Relaxed structures: Fm-3m Cu(100) on P-43m Cu3TaS4(100)

10 cells of Cu(100) on 2 of Cu3TaS4(100), with [021] along [011]; the film is strained by −3.5% and −3.5% in the plane and +4.2% along its normal. The learned potential PET-MAD placed the film on the substrate, for up to three pairs of terminations. DFT then relaxed up to 6 Å on each side of the interface, with the rest of the substrate held and the rest of the film rigid, and the same atoms of each slab alone.

The interface (Cu94S32Ta8), relaxed in r2SCAN+rVV10:
134
Lattice="5.4481 5.4481 0 -5.4481 5.4481 0 0 0 46.08" pbc="T T F"
Cu 2.723 2.725 6.547
S 1.382 1.383 7.71
S -1.34 4.108 7.705
S 1.344 6.791 7.701
S -1.38 9.514 7.708
Ta -2.722 2.724 8.889
Cu 0.003 2.796 9.039
Cu 2.644 5.447 9.039
Cu -2.652 5.451 9.038
Cu 0 8.092 9.04
Ta 2.726 2.725 9.079
S 4.034 6.858 10.283
S 1.412 9.481 10.284
S 1.392 4.053 10.399
S -1.396 6.84 10.4
Cu 2.724 8.171 11.691
Cu 2.723 2.724 11.769
S 1.391 1.391 13.118
S -1.391 4.057 13.118
S 4.057 4.057 13.118
S 1.391 6.839 13.118
Ta -2.724 2.724 14.451
Cu 0 2.724 14.451
Ta 2.724 2.724 14.451
Cu -2.724 5.448 14.451
Cu 2.724 5.448 14.451
Cu 0 8.172 14.451
S -1.391 1.391 15.784
S -4.057 4.057 15.784
S 1.391 4.057 15.784
S -1.391 6.839 15.784
Cu -2.724 2.724 17.175
Cu 2.724 2.724 17.175
S 1.391 1.391 18.566
S -1.391 4.057 18.566
S 4.057 4.057 18.566
S 1.391 6.839 18.566
Ta -2.724 2.724 19.899
Cu 0 2.724 19.899
Ta 2.724 2.724 19.899
Cu -2.724 5.448 19.899
Cu 2.724 5.448 19.899
Cu 0 8.172 19.899
S -1.391 1.391 21.232
S -4.057 4.057 21.232
S 1.391 4.057 21.232
S -1.391 6.839 21.232
Cu 2.697 2.699 22.595
Cu 2.722 8.167 22.649
S 1.404 1.41 23.941
S 1.407 6.879 23.944
S -1.43 9.463 23.869
S -1.425 3.975 24.031
Cu 2.702 5.433 25.049
Cu -2.81 5.411 25.148
Cu 0.006 8.204 25.088
Cu -0.008 2.621 25.246
Ta -2.71 8.174 25.34
Ta 2.709 8.14 25.528
S 4.175 6.527 26.417
S 1.147 9.665 26.427
S 1.354 4.197 26.481
S -1.237 6.78 26.458
Cu -1.02 4.44 26.794
Cu -2.892 3.68 28.386
Cu -0.744 2.607 28.51
Cu 2.556 3.658 28.509
Cu -1.822 5.869 28.637
Cu 3.642 5.86 28.569
Cu -0.721 8.011 28.556
Cu 0.367 10.199 28.557
Cu 1.433 1.492 28.682
Cu 0.418 4.784 28.698
Cu 1.477 6.958 28.668
Cu -0.2 0.948 30.428
Cu -1.289 4.21 30.399
Cu 4.189 4.202 30.368
Cu -3.452 5.295 30.431
Cu -2.359 7.501 30.44
Cu 3.091 7.509 30.433
Cu 0.921 8.59 30.416
Cu 0.903 3.121 30.454
Cu 2.043 5.301 30.451
Cu -0.169 6.407 30.47
Cu 1.452 1.49 32.332
Cu -0.726 2.584 32.318
Cu -2.907 3.673 32.313
Cu 2.553 3.666 32.32
Cu 0.371 4.763 32.311
Cu 3.638 5.847 32.315
Cu -1.817 5.855 32.313
Cu 1.463 6.944 32.336
Cu -0.716 8.037 32.317
Cu 0.361 10.212 32.307
Cu -0.178 0.948 34.201
Cu 0.912 3.127 34.201
Cu -1.267 4.217 34.201
Cu 4.181 4.217 34.201
Cu -3.447 5.307 34.201
Cu 2.001 5.307 34.201
Cu -0.178 6.396 34.201
Cu -2.357 7.486 34.201
Cu 3.091 7.486 34.201
Cu 0.912 8.576 34.201
Cu 1.457 1.493 36.034
Cu -0.722 2.583 36.034
Cu -2.902 3.672 36.034
Cu 2.546 3.672 36.034
Cu 0.367 4.762 36.034
Cu -1.812 5.852 36.034
Cu 3.636 5.852 36.034
Cu 1.457 6.941 36.034
Cu -0.723 8.031 36.034
Cu 0.367 10.21 36.034
Cu -0.18 0.946 37.879
Cu 0.91 3.125 37.879
Cu -1.269 4.215 37.879
Cu 4.179 4.215 37.879
Cu -3.448 5.304 37.879
Cu 2 5.304 37.879
Cu -0.18 6.394 37.879
Cu -2.359 7.484 37.879
Cu 3.089 7.484 37.879
Cu 0.91 8.573 37.879
Cu 1.456 1.49 39.68
Cu -0.723 2.579 39.68
Cu -2.903 3.669 39.68
Cu 2.545 3.669 39.68
Cu 0.366 4.758 39.68
Cu -1.813 5.848 39.68
Cu 3.635 5.848 39.68
Cu 1.456 6.938 39.68
Cu -0.723 8.027 39.68
Cu 0.366 10.207 39.68

The strained slab of Fm-3m Cu(100) alone (Cu70), relaxed in r2SCAN+rVV10:
70
Lattice="5.4481 5.4481 0 -5.4481 5.4481 0 0 0 24" pbc="T T F"
Cu 1.451 1.473 6.445
Cu -0.728 2.564 6.445
Cu -2.907 3.655 6.445
Cu 2.542 3.652 6.445
Cu 0.364 4.744 6.446
Cu -1.816 5.833 6.446
Cu 3.631 5.832 6.445
Cu 1.453 6.923 6.446
Cu -0.727 8.011 6.446
Cu 0.361 10.19 6.445
Cu -0.183 0.929 8.248
Cu 0.907 3.108 8.248
Cu -1.272 4.199 8.248
Cu 4.176 4.197 8.248
Cu -3.452 5.288 8.248
Cu 1.997 5.288 8.249
Cu -0.182 6.378 8.249
Cu -2.362 7.467 8.248
Cu 3.087 7.467 8.248
Cu 0.908 8.557 8.249
Cu 1.452 1.474 10.128
Cu -0.727 2.564 10.128
Cu -2.906 3.654 10.129
Cu 2.542 3.653 10.129
Cu 0.363 4.743 10.128
Cu -1.817 5.833 10.128
Cu 3.632 5.833 10.128
Cu 1.453 6.923 10.129
Cu -0.727 8.012 10.129
Cu 0.363 10.191 10.128
Cu -0.182 0.93 12.002
Cu 0.908 3.109 12.002
Cu -1.272 4.199 12.002
Cu 4.176 4.199 12.002
Cu -3.451 5.288 12.002
Cu 1.997 5.288 12.002
Cu -0.182 6.378 12.002
Cu -2.361 7.468 12.002
Cu 3.087 7.468 12.002
Cu 0.908 8.557 12.002
Cu 1.453 1.475 13.835
Cu -0.727 2.564 13.835
Cu -2.906 3.654 13.835
Cu 2.542 3.654 13.835
Cu 0.363 4.744 13.835
Cu -1.816 5.833 13.835
Cu 3.632 5.833 13.835
Cu 1.452 6.923 13.835
Cu -0.727 8.012 13.835
Cu 0.363 10.192 13.835
Cu -0.184 0.928 15.68
Cu 0.906 3.107 15.68
Cu -1.273 4.196 15.68
Cu 4.175 4.196 15.68
Cu -3.453 5.286 15.68
Cu 1.995 5.286 15.68
Cu -0.184 6.376 15.68
Cu -2.363 7.465 15.68
Cu 3.085 7.465 15.68
Cu 0.906 8.555 15.68
Cu 1.452 1.471 17.481
Cu -0.728 2.561 17.481
Cu -2.907 3.651 17.481
Cu 2.541 3.651 17.481
Cu 0.362 4.74 17.481
Cu -1.817 5.83 17.481
Cu 3.631 5.83 17.481
Cu 1.452 6.919 17.481
Cu -0.728 8.009 17.481
Cu 0.362 10.188 17.481
